Relaxed point defects in YZrN2 (R-3m)

Each is one defect in a periodic cell, named by the atoms that it adds and removes. Nearby atoms may have rearranged, and its site needn't be the most stable one. Unless it was free, the lattice is the bulk crystal's, which may come from another functional.

One interstitial N atom (N33Y16Zr16), relaxed in r2SCAN with the lattice free:
65
Lattice="-6.6913 -3.8632 -5.5174 0 -7.7264 5.5174 -6.6913 3.8632 5.5174" pbc="T T T"
N -4.998 -2.888 -4.065
N -6.691 -5.794 -4.024
N -8.361 -2.901 -4.024
Zr -5.007 -4.799 -2.758
Zr -6.658 -1.94 -2.758
Zr -8.361 -4.83 -2.733
N -6.41 -3.703 -1.59
N -8.361 -4.83 -0.776
Y -6.67 -5.806 -0.003
Y -8.361 -2.877 -0.003
Y -4.991 -2.884 0
N -10.039 -7.724 1.483
N -6.683 -7.724 1.483
N -3.352 -7.722 1.47
N -11.707 -4.836 1.483
N -5.015 -4.836 1.483
N -1.67 -4.849 1.453
N -10.029 -1.929 1.483
N -6.693 -1.929 1.483
N -3.34 -1.931 1.494
N -8.361 0.955 1.47
N -5.033 0.975 1.453
N -8.361 -4.83 1.739
Zr -11.709 -6.762 2.764
Zr -5.013 -6.762 2.764
Zr -8.361 -6.749 2.761
Zr -10.023 -3.87 2.761
Zr -6.699 -3.87 2.761
Zr -3.321 -3.886 2.759
Zr -0.019 -3.886 2.759
Zr -8.361 -0.964 2.764
Zr -5.023 -0.936 2.759
Zr -3.373 1.923 2.759
N -1.67 -3.219 3.927
N -3.621 0.16 3.927
N -8.361 -8.689 4.02
N -5.004 -8.673 4.028
N -10.046 -5.802 4.044
N -6.676 -5.802 4.044
N -3.354 -5.816 4.028
N -11.704 -2.9 4.02
N -8.361 -2.884 4.044
N -5.018 -2.9 4.02
N -10.011 0 4.028
N -6.711 0 4.028
Y -10.035 -7.72 5.514
Y -6.687 -7.72 5.514
Y -3.344 -7.726 5.506
Y -1.67 -4.857 5.517
Y -11.701 -4.834 5.514
Y -8.361 -4.83 5.522
Y -5.021 -4.834 5.514
Y -10.027 -1.935 5.514
Y -6.695 -1.935 5.514
Y -3.361 -1.943 5.514
Y -8.361 0.963 5.506
Y -5.039 0.979 5.517
N -6.679 -3.859 6.987
Zr -10.007 -5.78 8.264
Zr -6.715 -5.78 8.264
Zr -8.361 -2.929 8.264
N -5.027 -4.81 9.545
N -6.677 -1.952 9.545
N -8.361 -4.83 9.569
Y -6.686 -3.863 11.023
